Relaxed crystal structures

SrAgSn3 (I4mm), relaxed in r2SCAN:
{"group": "I4mm", "cell": {"a": 4.981, "c": 11.335}, "sites": [["Sr", "2a", 0, 0, 0], ["Ag", "2a", 0, 0, 0.3622], ["Sn", "2a", 0, 0, 0.5996], ["Sn", "4b", 0, 0.5, 0.2488]]}

SrAgTe2 (P4/nmm), relaxed in r2SCAN:
{"group": "P4/nmm", "origin": 2, "cell": {"a": 4.637, "c": 11.003}, "sites": [["Sr", "2c", 0.25, 0.25, 0.2204], ["Ag", "2b", 0.75, 0.25, 0.5], ["Te", "2a", 0.75, 0.25, 0], ["Te", "2c", 0.25, 0.25, 0.6622]]}

Sr4AgTe5 (I4/m), relaxed in r2SCAN:
{"group": "I4/m", "cell": {"a": 10.407, "c": 6.577}, "sites": [["Ag", "2a", 0, 0, 0], ["Te", "2b", 0, 0, 0.5], ["Sr", "8h", 0.2003, 0.4028, 0], ["Te", "8h", 0.2852, 0.094, 0]]}

Sr4AgTe5 (P3m1), relaxed in r2SCAN:
{"group": "P3m1", "cell": {"a": 4.702, "c": 19.121}, "sites": [["Te", "1a", 0, 0, 0], ["Te", "1b", "1/3", "2/3", 0.2019], ["Te", "1c", "2/3", "1/3", 0.4056], ["Te", "1a", 0, 0, 0.6093], ["Te", "1b", "1/3", "2/3", 0.8144], ["Sr", "1c", "2/3", "1/3", 0.0984], ["Sr", "1a", 0, 0, 0.303], ["Sr", "1b", "1/3", "2/3", 0.507], ["Sr", "1c", "2/3", "1/3", 0.711], ["Ag", "1a", 0, 0, 0.8575]]}

Sr8Ag3Te10 (P-3m1), relaxed in r2SCAN:
{"group": "P-3m1", "cell": {"a": 9.429, "c": 19.171}, "sites": [["Ag", "6i", 0.834, 0.166, 0.0535], ["Te", "6i", 0.1677, 0.8323, 0.0958], ["Te", "2d", "1/3", "2/3", 0.9075], ["Sr", "2c", 0, 0, 0.1944], ["Sr", "6i", 0.5012, 0.4988, 0.1956], ["Te", "2d", "1/3", "2/3", 0.2966], ["Te", "6i", 0.8334, 0.1666, 0.2975], ["Sr", "6i", 0.1667, 0.8333, 0.3984], ["Sr", "2d", "1/3", "2/3", 0.6013], ["Te", "1b", 0, 0, 0.5], ["Te", "3f", 0.5, 0, 0.5]]}

Sr6Ag3Te8 (R-3m), relaxed in r2SCAN:
{"group": "R-3m", "cell": {"a": 9.652, "c": 50.852}, "sites": [["Ag", "18h", 0.8334, 0.1666, 0.0202], ["Te", "18h", 0.164, 0.836, 0.0355], ["Te", "6c", "2/3", "1/3", 0.0335], ["Sr", "6c", 0, 0, 0.0731], ["Sr", "18h", 0.5007, 0.4993, 0.0722], ["Te", "6c", "1/3", "2/3", 0.1071], ["Te", "18h", 0.8321, 0.1679, 0.1075], ["Sr", "3b", 0, 0, 0.5], ["Sr", "9d", 0.5, 0, 0.5]]}

Sr6Ag3Te8 (R-3m), relaxed in r2SCAN:
{"group": "R-3m", "cell": {"a": 9.419, "c": 45.862}, "sites": [["Ag", "18h", 0.1659, 0.8341, 0.0222], ["Te", "18h", 0.8322, 0.1678, 0.0401], ["Te", "6c", "1/3", "2/3", 0.0387], ["Sr", "6c", 0, 0, 0.0812], ["Sr", "18h", 0.4988, 0.5012, 0.0818], ["Te", "6c", "2/3", "1/3", 0.124], ["Te", "18h", 0.1665, 0.8335, 0.1244], ["Sr", "3b", 0, 0, 0.5], ["Sr", "9d", 0.5, 0, 0.5]]}

Sr12Ag4Te15 (C2/m), relaxed in r2SCAN:
{"group": "C2/m", "cell": {"a": 8.18, "b": 14.17, "c": 19.058, "beta": 90.71}, "sites": [["Ag", "8j", 0.3178, 0.3363, 0.0544], ["Te", "4i", 0.6533, 0, 0.0911], ["Te", "8j", 0.6547, 0.3323, 0.0944], ["Sr", "4i", -0.0122, 0, 0.1937], ["Sr", "8j", -0.0069, 0.3359, 0.194], ["Te", "4i", 0.3256, 0, 0.2964], ["Te", "8j", 0.3283, 0.3326, 0.2963], ["Sr", "4i", 0.6641, 0, 0.3978], ["Sr", "8j", 0.6636, 0.3332, 0.3981], ["Te", "2c", 0, 0, 0.5], ["Te", "4h", 0, 0.3337, 0.5]]}

Sr4Ag3As4 (P63/mmc), relaxed in PBEsol:
{"group": "P6_3/mmc", "cell": {"a": 8.83, "c": 8.325}, "sites": [["Sr", "2a", 0, 0, 0], ["Sr", "6g", 0.5, 0, 0], ["Ag", "6h", 0.8356, 0.6712, 0.25], ["As", "6h", 0.1712, 0.3424, 0.25], ["As", "2d", "2/3", "1/3", 0.25]]}

Sr4Ag3As4 (P63/mmc), relaxed in r2SCAN:
{"group": "P6_3/mmc", "cell": {"a": 8.941, "c": 8.405}, "sites": [["Sr", "2a", 0, 0, 0], ["Sr", "6g", 0.5, 0, 0], ["Ag", "6h", 0.8355, 0.671, 0.25], ["As", "6h", 0.1701, 0.3402, 0.25], ["As", "2d", "2/3", "1/3", 0.25]]}

Sr3Ag2As3 (Cmcm), relaxed in r2SCAN:
{"group": "Cmcm", "cell": {"a": 13.337, "b": 7.722, "c": 8.383}, "sites": [["Sr", "4a", 0, 0, 0], ["Sr", "8e", 0.3423, 0, 0], ["Ag", "8g", 0.3312, 0.3361, 0.25], ["As", "4c", 0, 0.6672, 0.25], ["As", "8g", 0.3359, 0.6698, 0.25]]}

SrAgAs (F-43m), relaxed in PBEsol:
{"group": "F-43m", "cell": {"a": 6.702}, "sites": [["Sr", "4a", 0, 0, 0], ["As", "4b", 0.5, 0.5, 0.5], ["Ag", "4c", 0.25, 0.25, 0.25]]}

SrAgSi (P-6m2), relaxed in PBEsol:
{"group": "P-6m2", "cell": {"a": 4.441, "c": 4.163}, "sites": [["Sr", "1a", 0, 0, 0], ["Ag", "1d", "1/3", "2/3", 0.5], ["Si", "1f", "2/3", "1/3", 0.5]]}

Sr3Ag2As3 (Immm), relaxed in r2SCAN:
{"group": "Immm", "cell": {"a": 4.573, "b": 22.703, "c": 8.344}, "sites": [["Sr", "4j", 0.5, 0, 0.2621], ["Sr", "8l", 0, 0.1625, 0.2667], ["As", "4g", 0, 0.0549, 0], ["Ag", "4h", 0, 0.3916, 0.5], ["As", "4h", 0, 0.2795, 0.5], ["Ag", "4g", 0, 0.2767, 0], ["As", "4g", 0, 0.3935, 0]]}

Sr3Ag2As3 (C2/c), relaxed in r2SCAN:
{"group": "C2/c", "cell": {"a": 13.37, "b": 7.708, "c": 9.451, "beta": 117.69}, "sites": [["Sr", "4c", 0.25, 0.25, 0], ["Sr", "8f", 0.9215, 0.2641, -0.0004], ["Ag", "8f", 0.3344, 0.5819, 0.2499], ["As", "4e", 0, 0.9114, 0.25], ["As", "8f", 0.3333, 0.9174, 0.2464]]}
